Relaxed structures from a DFT study of interstitial F at the 90° Shockley partial in Si (Fd-3m)

They can include metastable forms and reference structures, such as a clean host or a free molecule. Learned potentials proposed many of the starting structures, and made any amorphous part.

The defect in the dipole's cell (FSi576, charge +1), relaxed in r2SCAN:
577
Lattice="18.8602 -18.9094 0.0129 21.0645 18.9094 -0.0214 0 0 15.3992" pbc="T T T"
Si 19.648 -16.15 0.016
Si 21.835 -15.348 0.018
Si 15.079 -12.994 0.012
Si 21.742 -12.991 0.013
Si 17.299 -12.202 0.015
Si 23.927 -12.162 0.013
Si 10.55 -9.869 0.014
Si 17.262 -9.838 0.013
Si 23.9 -9.82 0.01
Si 19.487 -9.056 0.013
Si 19.51 -6.697 0.015
Si 26.126 -6.7 0.006
Si 8.262 -5.885 0.008
Si 15.068 -5.898 0.006
Si 21.736 -5.911 0.014
Si 28.341 -5.931 0.025
Si 21.825 -3.553 0.018
Si 15.162 -3.532 0.006
Si 3.687 -2.758 0.017
Si 17.435 -2.758 0.008
Si 24.054 -2.767 0.02
Si 17.725 -0.408 0.017
Si 1.094 0.397 0.026
Si 19.959 0.399 0.003
Si 20.25 2.748 0.01
Si 34.031 2.709 0.011
Si 7.342 2.791 0.001
Si 13.743 2.895 0.018
Si 29.332 3.413 0.036
Si 22.499 3.546 0.012
Si 15.952 3.604 0.009
Si 36.239 3.552 0.001
Si 29.362 5.818 0.013
Si 16.017 5.939 0.01
Si 22.615 5.904 0.006
Si 31.611 6.638 -0.006
Si 18.227 6.709 0.004
Si 24.859 6.68 0.01
Si 24.894 9.046 0.003
Si 11.646 9.066 -0.009
Si 18.252 9.055 0.004
Si 13.854 9.821 0.024
Si 20.459 9.848 -0.002
Si 27.13 9.825 0.012
Si 20.429 12.203 -0.006
Si 27.106 12.202 -0.001
Si 16.033 12.935 -0.013
Si 22.637 12.994 -0.007
Si 22.545 15.353 -0.01
Si 18.124 16.13 -0.011
Si 28.386 -3.583 0.051
Si 30.605 -2.856 0.139
Si 3.358 -0.398 0.077
Si 7.633 0.428 0.07
Si 13.839 12.153 0.058
Si 13.346 0.613 0.265
Si 31.161 -0.618 0.622
Si 11.133 0.618 1.255
Si 33.359 -0.611 1.648
Si 11.718 -3.426 1.806
Si 10.578 2.869 1.76
Si 16.337 -16.145 1.939
Si 18.535 -15.343 1.942
Si 18.429 -12.987 1.937
Si 25.027 -12.959 1.924
Si 13.901 -12.256 1.935
Si 20.635 -12.198 1.937
Si 13.894 -9.864 1.928
Si 20.598 -9.843 1.934
Si 27.189 -9.82 1.909
Si 16.133 -9.065 1.939
Si 29.406 -9.095 1.926
Si 9.433 -9.044 1.94
Si 22.806 -9.045 1.937
Si 29.403 -6.775 1.935
Si 16.162 -6.689 1.943
Si 22.83 -6.695 1.936
Si 9.437 -6.639 1.928
Si 18.408 -5.911 1.941
Si 25.045 -5.915 1.931
Si 11.687 -5.825 1.868
Si 25.127 -3.564 1.938
Si 4.839 -3.536 1.946
Si 18.505 -3.548 1.947
Si 33.757 -2.901 1.921
Si 20.752 -2.755 1.942
Si 14.054 -2.702 1.91
Si 20.999 -0.402 1.937
Si 27.593 -0.44 1.916
Si 23.249 0.4 1.914
Si 37.744 0.407 1.92
Si 23.605 2.745 1.928
Si 4.08 2.76 1.933
Si 16.963 2.754 1.939
Si 32.739 3.384 1.924
Si 19.188 3.547 1.938
Si 25.9 3.505 1.933
Si 6.231 3.608 1.905
Si 12.711 3.732 1.922
Si 32.724 5.799 1.916
Si 19.297 5.901 1.931
Si 25.984 5.877 1.928
Si 12.736 6.039 1.931
Si 14.951 6.737 1.935
Si 21.52 6.698 1.931
Si 8.344 6.767 1.863
Si 28.27 9.025 1.934
Si 14.959 9.064 1.944
Si 21.558 9.057 1.927
Si 17.158 9.845 1.929
Si 23.783 9.846 1.926
Si 17.127 12.187 1.926
Si 23.76 12.21 1.922
Si 19.319 12.985 1.921
Si 25.983 13.007 1.924
Si 19.226 15.334 1.914
Si 21.409 16.141 1.914
Si 21.107 18.501 1.928
Si 31.597 -6.013 2.014
Si 27.343 -2.792 1.971
Si 7.061 -2.707 1.955
Si 14.524 -0.373 2.012
Si 4.486 0.413 1.999
Si 16.741 0.4 1.966
Si 30.387 2.642 2.022
Si 28.252 6.623 1.955
Si 31.58 -3.688 2.076
Si 6.798 -0.34 2.106
Si 29.808 0.335 2.277
Si 11.231 -0.342 3.461
Si 34.275 0.339 3.66
Si 9.47 3.684 3.696
Si 26.09 -9.071 3.841
Si 12.777 -9.033 3.845
Si 12.791 -6.633 3.824
Si 10.659 -2.649 3.753
Si 24.287 -0.407 3.839
Si 36.585 -0.419 3.774
Si 1.12 0.406 3.848
Si 26.507 0.372 3.807
Si 33.996 2.703 3.819
Si 13.682 2.785 3.829
Si 36.219 3.533 3.831
Si 9.452 6.009 3.765
Si 31.611 6.632 3.85
Si 18.241 9.037 3.85
Si 24.912 9.062 3.847
Si 20.421 12.192 3.846
Si 27.15 12.25 3.843
Si 22.627 12.983 3.845
Si 22.529 15.339 3.839
Si 18.118 16.143 3.832
Si 19.656 -16.146 3.867
Si 21.84 -15.342 3.869
Si 15.07 -13.011 3.855
Si 21.739 -12.992 3.862
Si 17.293 -12.214 3.859
Si 23.93 -12.195 3.858
Si 10.549 -9.873 3.86
Si 23.891 -9.852 3.857
Si 17.264 -9.849 3.859
Si 19.489 -9.062 3.859
Si 19.519 -6.702 3.859
Si 26.092 -6.744 3.854
Si 28.307 -6.043 3.857
Si 15.052 -5.871 3.865
Si 21.743 -5.907 3.86
Si 8.325 -5.805 3.862
Si 28.331 -3.737 3.87
Si 21.841 -3.552 3.859
Si 34.827 -3.615 3.872
Si 15.121 -3.494 3.873
Si 8.313 -3.39 3.853
Si 3.663 -2.768 3.863
Si 24.067 -2.76 3.858
Si 17.412 -2.744 3.873
Si 3.348 -0.407 3.871
Si 17.704 -0.394 3.934
Si 13.425 0.427 3.902
Si 19.969 0.399 3.894
Si 20.264 2.749 3.861
Si 26.984 2.7 3.882
Si 7.297 2.893 3.857
Si 22.515 3.545 3.855
Si 15.899 3.553 3.859
Si 29.359 5.82 3.91
Si 15.994 5.903 3.858
Si 22.626 5.907 3.852
Si 18.208 6.687 3.854
Si 24.873 6.688 3.85
Si 11.643 6.775 3.852
Si 11.64 9.094 3.859
Si 13.859 9.814 3.874
Si 20.449 9.836 3.851
Si 27.153 9.857 3.851
Si 13.847 12.136 3.902
Si 16.026 12.953 3.857
Si 30.466 -2.875 4.01
Si 29.323 3.421 3.969
Si 7.708 0.603 4.122
Si 29.91 -0.623 4.497
Si 9.909 0.608 5.125
Si 27.706 -0.614 5.541
Si 10.446 2.853 5.629
Si 11.707 -3.436 5.739
Si 33.438 -0.431 5.69
Si 37.707 0.395 5.697
Si 8.359 6.749 5.715
Si 21.113 18.509 5.739
Si 16.308 -16.156 5.78
Si 18.515 -15.356 5.789
Si 18.418 -12.998 5.788
Si 25.026 -12.944 5.797
Si 13.946 -12.206 5.779
Si 20.626 -12.208 5.788
Si 20.589 -9.853 5.787
Si 13.917 -9.831 5.768
Si 27.196 -9.828 5.762
Si 22.797 -9.06 5.782
Si 29.401 -9.066 5.795
Si 9.431 -9.049 5.786
Si 16.153 -9.048 5.781
Si 16.18 -6.682 5.779
Si 22.816 -6.714 5.785
Si 29.4 -6.744 5.803
Si 9.435 -6.648 5.784
Si 31.607 -6.007 5.835
Si 18.424 -5.907 5.783
Si 25.027 -5.944 5.779
Si 11.68 -5.833 5.762
Si 4.825 -3.554 5.778
Si 25.088 -3.608 5.784
Si 18.527 -3.548 5.783
Si 27.298 -2.895 5.772
Si 20.777 -2.752 5.785
Si 33.712 -2.796 5.773
Si 7.032 -2.71 5.769
Si 14.012 -2.696 5.82
Si 21.06 -0.403 5.8
Si 4.329 0.408 5.82
Si 23.302 0.404 5.787
Si 16.948 2.749 5.787
Si 4.085 2.772 5.782
Si 23.598 2.753 5.786
Si 19.183 3.542 5.781
Si 25.872 3.528 5.786
Si 32.866 3.509 5.776
Si 6.24 3.63 5.801
Si 12.657 3.587 5.756
Si 12.703 5.933 5.764
Si 19.294 5.899 5.779
Si 25.973 5.894 5.782
Si 32.79 5.882 5.769
Si 14.917 6.692 5.782
Si 21.521 6.69 5.777
Si 28.229 6.666 5.803
Si 14.942 9.03 5.793
Si 21.558 9.049 5.774
Si 28.26 9.05 5.783
Si 17.148 9.814 5.774
Si 23.783 9.835 5.773
Si 17.129 12.155 5.767
Si 23.756 12.198 5.767
Si 19.313 12.986 5.767
Si 25.977 12.99 5.768
Si 19.226 15.343 5.759
Si 21.413 16.146 5.762
Si 31.588 -3.685 5.877
Si 6.534 -0.375 5.882
Si 14.252 -0.333 5.95
Si 16.57 0.409 5.851
Si 30.642 2.681 5.872
Si 31.254 0.374 6.118
Si 9.816 -0.373 7.309
Si 10.409 -2.682 7.596
Si 26.791 0.336 7.568
Si 34.531 0.373 7.586
Si 9.466 3.677 7.588
Si 9.443 6 7.643
Si 19.648 -16.15 7.714
Si 21.835 -15.347 7.717
Si 15.078 -12.995 7.71
Si 21.743 -12.99 7.713
Si 17.299 -12.201 7.714
Si 23.927 -12.161 7.712
Si 10.552 -9.864 7.713
Si 17.265 -9.836 7.712
Si 23.901 -9.82 7.709
Si 12.787 -9.052 7.695
Si 19.491 -9.052 7.712
Si 26.108 -9.039 7.687
Si 12.814 -6.667 7.673
Si 19.519 -6.692 7.713
Si 26.128 -6.699 7.703
Si 8.262 -5.885 7.708
Si 15.069 -5.897 7.705
Si 21.748 -5.902 7.711
Si 28.341 -5.935 7.724
Si 28.387 -3.592 7.728
Si 34.823 -3.637 7.669
Si 8.187 -3.511 7.697
Si 15.163 -3.531 7.705
Si 21.849 -3.543 7.713
Si 3.687 -2.758 7.716
Si 17.435 -2.757 7.706
Si 24.085 -2.752 7.706
Si 17.725 -0.407 7.713
Si 24.456 -0.412 7.655
Si 36.739 -0.413 7.655
Si 1.096 0.397 7.723
Si 19.96 0.399 7.694
Si 20.254 2.748 7.708
Si 27.028 2.698 7.672
Si 34.027 2.707 7.702
Si 7.343 2.791 7.701
Si 13.741 2.896 7.718
Si 29.336 3.442 7.726
Si 22.505 3.546 7.708
Si 15.95 3.606 7.709
Si 36.236 3.55 7.698
Si 29.366 5.836 7.712
Si 16.015 5.941 7.709
Si 22.617 5.903 7.705
Si 31.615 6.645 7.692
Si 11.646 6.745 7.686
Si 18.225 6.711 7.704
Si 24.861 6.678 7.707
Si 24.895 9.045 7.703
Si 11.643 9.068 7.695
Si 18.251 9.056 7.703
Si 13.855 9.814 7.718
Si 20.459 9.849 7.697
Si 27.131 9.826 7.712
Si 13.84 12.143 7.74
Si 20.428 12.204 7.692
Si 27.107 12.202 7.699
Si 16.029 12.937 7.682
Si 22.637 12.994 7.692
Si 22.545 15.353 7.688
Si 18.117 16.133 7.681
Si 30.602 -2.868 7.835
Si 3.359 -0.399 7.777
Si 7.634 0.428 7.771
Si 13.342 0.615 7.965
Si 31.161 -0.622 8.282
Si 11.131 0.618 8.957
Si 33.35 -0.615 9.34
Si 11.718 -3.425 9.505
Si 10.577 2.869 9.461
Si 16.335 -16.145 9.634
Si 18.535 -15.343 9.64
Si 18.429 -12.987 9.636
Si 25.027 -12.958 9.623
Si 13.905 -12.252 9.634
Si 20.636 -12.197 9.636
Si 13.896 -9.861 9.627
Si 20.601 -9.841 9.634
Si 27.189 -9.818 9.609
Si 16.135 -9.063 9.638
Si 29.403 -9.087 9.633
Si 9.434 -9.043 9.64
Si 22.809 -9.041 9.636
Si 29.4 -6.764 9.641
Si 16.164 -6.687 9.641
Si 22.835 -6.692 9.636
Si 9.437 -6.638 9.628
Si 18.41 -5.909 9.638
Si 25.053 -5.909 9.629
Si 11.687 -5.825 9.568
Si 25.136 -3.557 9.633
Si 4.839 -3.536 9.646
Si 18.509 -3.546 9.641
Si 33.769 -2.902 9.614
Si 20.758 -2.754 9.63
Si 14.053 -2.702 9.609
Si 21.018 -0.401 9.611
Si 27.631 -0.437 9.627
Si 23.282 0.394 9.554
Si 37.734 0.406 9.599
Si 23.613 2.741 9.622
Si 4.08 2.76 9.632
Si 16.962 2.755 9.637
Si 32.752 3.396 9.618
Si 19.188 3.547 9.634
Si 25.91 3.494 9.616
Si 6.231 3.609 9.605
Si 12.71 3.732 9.623
Si 32.729 5.808 9.614
Si 19.296 5.902 9.629
Si 25.988 5.871 9.622
Si 12.735 6.039 9.632
Si 14.951 6.737 9.635
Si 21.52 6.698 9.628
Si 8.344 6.769 9.563
Si 28.27 9.027 9.635
Si 14.958 9.064 9.643
Si 21.558 9.057 9.625
Si 17.157 9.845 9.627
Si 23.782 9.846 9.624
Si 17.126 12.188 9.621
Si 23.76 12.21 9.621
Si 19.318 12.986 9.618
Si 25.983 13.007 9.624
Si 19.223 15.336 9.606
Si 21.407 16.142 9.611
Si 21.1 18.501 9.618
Si 31.608 -6.045 9.703
Si 31.61 -3.73 9.738
Si 27.356 -2.784 9.652
Si 7.061 -2.707 9.655
Si 14.523 -0.373 9.709
Si 4.486 0.414 9.698
Si 16.738 0.402 9.661
Si 30.401 2.676 9.705
Si 28.253 6.626 9.655
Si 6.798 -0.34 9.806
Si 29.856 0.367 9.917
Si 11.232 -0.342 11.162
Si 34.295 0.345 11.345
Si 9.469 3.685 11.396
Si 26.1 -9.057 11.541
Si 12.778 -9.033 11.544
Si 12.791 -6.633 11.523
Si 24.055 -2.768 11.549
Si 10.659 -2.65 11.453
Si 24.228 -0.41 11.517
Si 36.598 -0.419 11.465
Si 1.114 0.406 11.541
Si 26.432 0.403 11.453
Si 34.001 2.707 11.517
Si 13.683 2.783 11.528
Si 22.513 3.543 11.545
Si 36.224 3.534 11.53
Si 22.626 5.906 11.548
Si 9.452 6.01 11.465
Si 24.873 6.685 11.543
Si 18.241 9.037 11.549
Si 24.912 9.06 11.544
Si 20.42 12.193 11.545
Si 27.15 12.25 11.544
Si 22.626 12.984 11.543
Si 22.527 15.34 11.537
Si 18.124 16.142 11.529
Si 19.656 -16.145 11.565
Si 21.841 -15.339 11.568
Si 15.071 -13.01 11.554
Si 21.741 -12.988 11.561
Si 17.294 -12.214 11.559
Si 23.934 -12.188 11.557
Si 10.549 -9.872 11.56
Si 17.263 -9.849 11.558
Si 23.898 -9.843 11.557
Si 19.488 -9.063 11.558
Si 19.515 -6.704 11.557
Si 26.106 -6.724 11.555
Si 28.323 -5.996 11.569
Si 15.052 -5.871 11.564
Si 21.738 -5.911 11.557
Si 8.324 -5.806 11.562
Si 28.337 -3.668 11.573
Si 21.83 -3.556 11.553
Si 34.835 -3.618 11.569
Si 15.122 -3.494 11.57
Si 8.312 -3.39 11.553
Si 3.662 -2.767 11.561
Si 17.414 -2.744 11.568
Si 3.344 -0.407 11.567
Si 17.708 -0.395 11.622
Si 13.427 0.426 11.602
Si 19.974 0.398 11.572
Si 20.263 2.748 11.556
Si 26.978 2.717 11.587
Si 7.297 2.893 11.556
Si 15.9 3.553 11.558
Si 29.36 5.819 11.611
Si 15.994 5.905 11.559
Si 31.614 6.632 11.55
Si 18.208 6.688 11.553
Si 11.644 6.775 11.553
Si 11.641 9.095 11.56
Si 13.862 9.811 11.576
Si 20.448 9.837 11.55
Si 27.152 9.857 11.552
Si 13.853 12.132 11.604
Si 16.031 12.95 11.556
Si 30.538 -2.929 11.685
Si 29.329 3.416 11.665
Si 7.707 0.603 11.822
Si 30.408 -0.614 12.005
Si 9.909 0.608 12.824
F 28.889 -0.391 13.052
Si 10.447 2.852 13.328
Si 11.708 -3.436 13.438
Si 27.184 -0.65 13.368
Si 33.557 -0.427 13.412
Si 37.711 0.395 13.398
Si 8.36 6.751 13.415
Si 21.116 18.51 13.437
Si 16.308 -16.157 13.482
Si 18.515 -15.358 13.489
Si 18.416 -13 13.488
Si 25.027 -12.942 13.496
Si 13.95 -12.204 13.48
Si 20.624 -12.212 13.488
Si 20.583 -9.859 13.486
Si 13.918 -9.83 13.468
Si 27.198 -9.824 13.461
Si 9.431 -9.05 13.487
Si 22.79 -9.072 13.481
Si 29.403 -9.059 13.493
Si 16.152 -9.048 13.48
Si 16.178 -6.682 13.478
Si 22.796 -6.73 13.485
Si 29.407 -6.734 13.506
Si 9.435 -6.649 13.483
Si 25.005 -5.975 13.482
Si 31.618 -6.011 13.542
Si 18.421 -5.908 13.482
Si 11.681 -5.834 13.462
Si 4.824 -3.553 13.477
Si 25.026 -3.648 13.489
Si 18.521 -3.55 13.481
Si 27.233 -2.956 13.505
Si 20.769 -2.754 13.483
Si 33.739 -2.8 13.481
Si 7.031 -2.71 13.469
Si 14.014 -2.696 13.519
Si 21.033 -0.403 13.492
Si 4.325 0.408 13.518
Si 16.579 0.407 13.548
Si 23.261 0.41 13.477
Si 16.95 2.748 13.486
Si 4.084 2.773 13.481
Si 23.583 2.757 13.484
Si 19.184 3.539 13.479
Si 25.855 3.536 13.486
Si 32.877 3.514 13.477
Si 6.24 3.632 13.5
Si 12.659 3.585 13.455
Si 12.704 5.93 13.463
Si 19.294 5.898 13.477
Si 25.969 5.9 13.481
Si 32.794 5.886 13.47
Si 14.917 6.693 13.485
Si 21.522 6.688 13.474
Si 28.229 6.659 13.505
Si 14.942 9.032 13.498
Si 21.558 9.048 13.472
Si 28.26 9.046 13.484
Si 17.149 9.814 13.475
Si 23.783 9.833 13.471
Si 17.13 12.155 13.469
Si 23.755 12.198 13.466
Si 19.314 12.986 13.468
Si 25.976 12.991 13.467
Si 19.227 15.343 13.461
Si 21.414 16.146 13.462
Si 31.613 -3.69 13.597
Si 6.532 -0.375 13.581
Si 14.258 -0.334 13.648
Si 30.654 2.686 13.57
Si 31.412 0.413 13.854
Si 9.816 -0.373 15.008
Si 10.409 -2.682 15.295
Si 34.58 0.383 15.328
Si 9.466 3.677 15.287
Si 9.444 6 15.341
Si 12.786 -9.056 15.395
Si 26.108 -9.04 15.388
Si 12.813 -6.67 15.374
Si 34.829 -3.64 15.385
Si 8.187 -3.511 15.396
Si 24.325 -0.415 15.389
Si 36.773 -0.414 15.372
Si 26.595 0.375 15.375
Si 26.997 2.716 15.379
Si 11.647 6.743 15.382
